Relaxed point defects in Ba2Ti3O8 (C2/m)

Each is one defect in a periodic cell, named by the atoms that it adds and removes. Nearby atoms may have rearranged, and its site needn't be the most stable one. Unless it was free, the lattice is the bulk crystal's, which may come from another functional.

La in place of one Ba atom (Ba9LaO40Ti15, charge +1), loosely relaxed in r2SCAN:
65
Lattice="-7.98 -3.0911 4.8628 2.7188 -3.0911 9.7548 -6.2262 9.2733 -0.0097" pbc="T T T"
O -1.22 1.322 0.643
O -5.876 2.998 1.889
O -5.829 6.115 2.345
Ti -7.115 4.705 2.415
Ti -7.036 7.624 2.448
O -8.321 6.207 2.535
O -2.084 3.05 2.574
O -2.047 -0.006 2.966
Ba -4.236 3.081 4
Ba -10.455 6.206 3.968
O -6.683 -1.717 4.241
O -6.743 1.721 4.25
O -0.238 -1.305 4.299
O -6.682 4.376 4.268
Ti -8.03 3.105 4.847
Ti -1.66 -0.009 4.933
Ti -14.119 6.177 4.879
O -2.958 -1.359 5.428
O -2.949 1.344 5.407
O -9.313 4.449 5.433
O -3.091 4.866 5.443
O -9.312 1.755 5.458
Ba -5.483 0.016 5.679
Ba -11.74 3.093 5.657
Ba -5.574 6.109 5.764
O -7.362 -3.108 6.815
O -1.298 0.011 6.833
O -7.593 3.111 6.8
O -7.562 0.048 7.229
O -7.675 6.171 7.232
Ti -2.678 -1.641 7.326
Ti -8.81 -1.462 7.333
Ti -8.823 1.458 7.294
Ti -2.595 1.651 7.304
Ti -2.682 4.575 7.285
Ti -8.906 4.71 7.304
O -3.899 3.086 7.357
O -3.992 -3.07 7.463
O -3.929 -0.036 7.77
O -10.195 3.145 7.789
O -3.939 6.163 7.834
La -5.991 -3.098 8.917
Ba 0.257 -0.044 8.94
Ba -5.982 3.14 8.906
O -8.208 -1.818 9.167
O -2.22 -1.343 9.177
O -2.25 1.318 9.152
O -8.477 1.805 9.151
O -8.464 4.449 9.169
Ti -3.56 -0.027 9.703
Ti -9.781 3.124 9.692
O -4.932 -1.39 10.199
O -11.173 4.489 10.213
O -4.835 1.326 10.315
O -4.723 4.847 10.369
Ba -1.016 -3.09 10.629
Ba -7.295 0.074 10.59
O -9.381 3.192 11.63
O -3.17 -3.086 12.05
Ti -4.416 -4.545 12.148
O -9.375 0.025 12.102
O -5.691 -3.094 12.213
Ti -4.426 -1.637 12.172
O -5.725 0.003 12.679
O -10.129 1.791 13.993

La in place of one Ba atom (Ba9LaO40Ti15, charge +2, atomic moments summing to 0.9 μB), loosely relaxed in r2SCAN:
65
Lattice="-7.98 -3.0911 4.8628 2.7188 -3.0911 9.7548 -6.2262 9.2733 -0.0097" pbc="T T T"
O -1.215 1.33 0.624
O -5.889 3.044 1.9
Ti -7.104 4.724 2.449
O -5.817 6.162 2.424
Ti -7.047 7.653 2.384
O -8.31 6.247 2.537
O -2.086 3.028 2.586
O -2.033 -0.005 2.942
Ba -10.469 6.177 3.944
Ba -4.266 3.116 3.999
O -6.67 -1.715 4.228
O -6.74 1.733 4.248
O -0.147 -1.108 4.292
O -6.705 4.403 4.287
Ti -8.055 3.093 4.837
Ti -14.051 6.176 4.862
Ti -1.834 -0.009 4.964
O -2.983 -1.376 5.408
O -3.005 1.349 5.383
O -9.32 4.432 5.431
O -3.095 4.886 5.427
O -9.301 1.735 5.474
Ba -5.521 0.012 5.709
Ba -11.75 3.096 5.702
Ba -5.556 6.185 5.722
O -7.345 -3.106 6.763
O -1.352 0.04 6.828
O -7.597 3.115 6.809
O -7.647 6.182 7.23
Ti -8.837 -1.487 7.27
O -7.567 0.004 7.299
Ti -8.821 1.438 7.317
Ti -2.575 1.682 7.34
O -3.907 3.096 7.346
Ti -2.73 4.591 7.256
Ti -8.849 4.679 7.286
O -3.954 -3.073 7.449
Ti -2.667 -1.649 7.384
O -3.956 -0.062 7.797
O -10.171 3.134 7.789
O -3.927 6.144 7.801
La -5.838 -3.087 8.878
Ba 0.266 -0.037 8.92
Ba -5.979 3.121 8.9
O -8.129 -1.993 9.16
O -2.217 -1.331 9.183
O -2.264 1.344 9.152
O -8.468 1.786 9.168
O -8.439 4.443 9.157
Ti -3.61 0.007 9.711
Ti -9.755 3.129 9.689
O -4.912 -1.38 10.209
O -11.14 4.508 10.205
O -4.85 1.337 10.329
O -4.706 4.847 10.35
Ba -1.013 -3.094 10.612
Ba -7.287 0.02 10.574
O -9.376 3.207 11.616
O -3.162 -3.071 12.043
Ti -4.399 -4.537 12.132
O -9.376 0.02 12.077
O -5.672 -3.083 12.214
Ti -4.409 -1.632 12.182
O -5.739 0.034 12.686
O -10.127 1.779 13.982

La in place of one Ba atom (Ba9LaO40Ti15, charge +2, atomic moments summing to 0.9 μB), loosely relaxed in HSE06:
65
Lattice="-7.98 -3.0911 4.8628 2.7188 -3.0911 9.7548 -6.2262 9.2733 -0.0097" pbc="T T T"
O -1.215 1.329 0.624
O -5.891 3.044 1.897
O -5.839 6.166 2.406
Ti -7.051 7.664 2.374
Ti -7.103 4.727 2.453
O -8.294 6.252 2.544
O -2.075 3.021 2.585
O -2.036 -0.004 2.949
Ba -10.452 6.17 3.936
Ba -4.253 3.118 3.991
O -6.666 -1.721 4.22
O -6.74 1.738 4.244
O -0.145 -1.088 4.299
O -6.704 4.406 4.28
Ti -8.058 3.098 4.835
Ti -14.039 6.17 4.855
Ti -1.84 -0.007 4.976
O -2.984 -1.368 5.416
O -3.007 1.347 5.391
O -9.317 4.43 5.439
O -3.089 4.888 5.437
O -9.299 1.738 5.479
Ba -5.532 0.013 5.718
Ba -11.753 3.093 5.706
Ba -5.558 6.2 5.725
O -7.35 -3.102 6.75
O -1.36 0.038 6.832
O -7.598 3.119 6.8
O -7.665 6.18 7.221
Ti -8.839 -1.496 7.254
O -7.592 0.004 7.279
Ti -8.831 1.434 7.316
Ti -2.572 1.681 7.342
Ti -2.73 4.592 7.254
Ti -8.848 4.674 7.286
Ti -2.667 -1.648 7.392
O -3.888 3.102 7.359
O -3.942 -3.071 7.461
O -3.97 -0.071 7.811
O -10.175 3.137 7.795
O -3.92 6.142 7.807
La -5.836 -3.087 8.889
Ba 0.272 -0.024 8.906
Ba -5.971 3.12 8.886
O -2.274 1.342 9.146
O -8.125 -2.008 9.16
O -2.219 -1.332 9.178
O -8.472 1.782 9.158
O -8.434 4.437 9.151
Ti -3.615 0.004 9.713
Ti -9.747 3.13 9.683
O -4.916 -1.38 10.218
O -11.135 4.507 10.209
O -4.849 1.334 10.336
O -4.707 4.847 10.356
Ba -1.033 -3.092 10.619
Ba -7.289 -0.002 10.579
O -9.368 3.213 11.605
O -3.169 -3.068 12.039
Ti -4.386 -4.532 12.129
O -9.391 0.013 12.068
O -5.649 -3.086 12.232
Ti -4.405 -1.63 12.189
O -5.743 0.033 12.695
O -10.122 1.782 13.978

La in place of one Ba atom (Ba9LaO40Ti15, charge +1), loosely relaxed in HSE06:
65
Lattice="-7.98 -3.0911 4.8628 2.7188 -3.0911 9.7548 -6.2262 9.2733 -0.0097" pbc="T T T"
O -1.214 1.318 0.649
O -5.876 2.995 1.881
O -5.84 6.114 2.332
Ti -7.108 4.709 2.415
Ti -7.032 7.623 2.448
O -8.304 6.207 2.545
O -2.071 3.048 2.579
O -2.047 -0.006 2.972
Ba -4.227 3.091 3.999
Ba -10.449 6.209 3.963
O -6.682 -1.721 4.236
O -6.742 1.725 4.243
O -0.24 -1.303 4.292
O -6.686 4.378 4.263
Ti -8.033 3.104 4.841
Ti -1.664 -0.006 4.936
Ti -14.113 6.171 4.883
O -2.956 -1.352 5.44
O -2.953 1.338 5.413
O -9.31 4.446 5.437
O -9.312 1.759 5.464
O -3.084 4.871 5.452
Ba -5.502 0.014 5.688
Ba -11.749 3.091 5.667
Ba -5.569 6.125 5.76
O -7.358 -3.115 6.811
O -1.297 0.023 6.826
O -7.596 3.116 6.794
O -7.58 0.051 7.216
O -7.696 6.17 7.225
Ti -2.687 -1.644 7.332
Ti -8.814 -1.463 7.329
Ti -8.819 1.456 7.293
Ti -2.587 1.654 7.305
Ti -2.693 4.575 7.285
Ti -8.91 4.702 7.304
O -3.887 3.09 7.366
O -3.984 -3.067 7.472
O -3.939 -0.045 7.779
O -10.203 3.158 7.793
O -3.937 6.151 7.843
La -5.988 -3.102 8.922
Ba 0.275 -0.039 8.929
Ba -5.967 3.124 8.898
O -2.256 1.314 9.142
O -8.485 1.805 9.142
O -8.207 -1.821 9.155
O -2.22 -1.341 9.171
O -8.457 4.445 9.16
Ti -3.565 -0.032 9.7
Ti -9.783 3.135 9.685
O -4.933 -1.396 10.202
O -11.171 4.494 10.218
O -4.832 1.322 10.322
O -4.72 4.849 10.377
Ba -1.034 -3.09 10.638
Ba -7.293 0.054 10.586
O -9.379 3.201 11.617
O -3.183 -3.085 12.047
O -9.389 0.022 12.091
Ti -4.407 -4.545 12.155
O -5.667 -3.094 12.232
Ti -4.425 -1.632 12.175
O -5.728 0.005 12.685
O -10.129 1.791 13.99

La in place of one Ba atom (Ba9LaO40Ti15, atomic moments summing to 0.9 μB), loosely relaxed in HSE06:
65
Lattice="-7.98 -3.0911 4.8628 2.7188 -3.0911 9.7548 -6.2262 9.2733 -0.0097" pbc="T T T"
O -1.223 1.28 0.6
O -5.872 2.956 1.879
O -5.82 6.098 2.326
Ti -7.097 4.775 2.401
O -2.134 3.135 2.529
O -8.304 6.179 2.534
Ti -7.012 7.7 2.462
O -2.077 -0.147 2.998
Ba -4.222 3.089 3.993
Ba -10.44 6.242 3.952
O -6.71 -1.734 4.236
O -6.697 4.388 4.238
O -0.205 -1.32 4.312
O -6.721 1.745 4.263
Ti -8.051 3.128 4.825
Ti -1.669 0.007 4.939
O -2.975 1.309 5.381
O -9.33 4.465 5.405
O -3.077 4.884 5.448
O -2.919 -1.367 5.482
O -9.281 1.789 5.462
Ba -5.506 0.003 5.687
Ba -11.739 3.113 5.667
Ba -5.595 6.1 5.778
O -7.377 -3.269 6.805
O -1.253 0.144 6.822
O -7.576 3.262 6.78
O -7.518 0.15 7.239
Ti -8.767 -1.524 7.311
Ti -8.86 1.37 7.306
Ti -2.532 1.605 7.313
O -3.891 3.079 7.34
Ti -2.726 4.533 7.275
Ti -8.856 4.631 7.294
O -7.7 6.186 7.25
Ti -2.743 -1.707 7.356
O -4.027 -3.03 7.478
O -3.93 -0.031 7.783
O -10.218 3.28 7.807
O -3.969 6.065 7.842
La -5.992 -3.136 8.929
Ba -5.977 3.09 8.885
Ba 0.282 -0.024 8.966
O -8.526 1.817 9.149
O -8.199 -1.846 9.16
O -2.222 -1.339 9.183
O -2.248 1.322 9.151
O -8.427 4.454 9.176
Ti -3.571 -0.049 9.703
Ti -9.771 3.169 9.708
Ti -3.478 6.118 9.718
O -4.942 -1.4 10.195
O -11.187 4.504 10.244
O -4.825 1.309 10.316
O -4.755 4.819 10.35
Ba -1.01 -3.088 10.642
Ba -7.307 0.062 10.562
O -9.359 3.263 11.61
O -3.161 -3.078 12.073
O -9.384 0.006 12.075
Ti -4.36 -4.497 12.168
O -5.658 -3.08 12.249
Ti -4.443 -1.583 12.2
O -5.742 -0.069 12.68
O -10.116 1.78 13.961
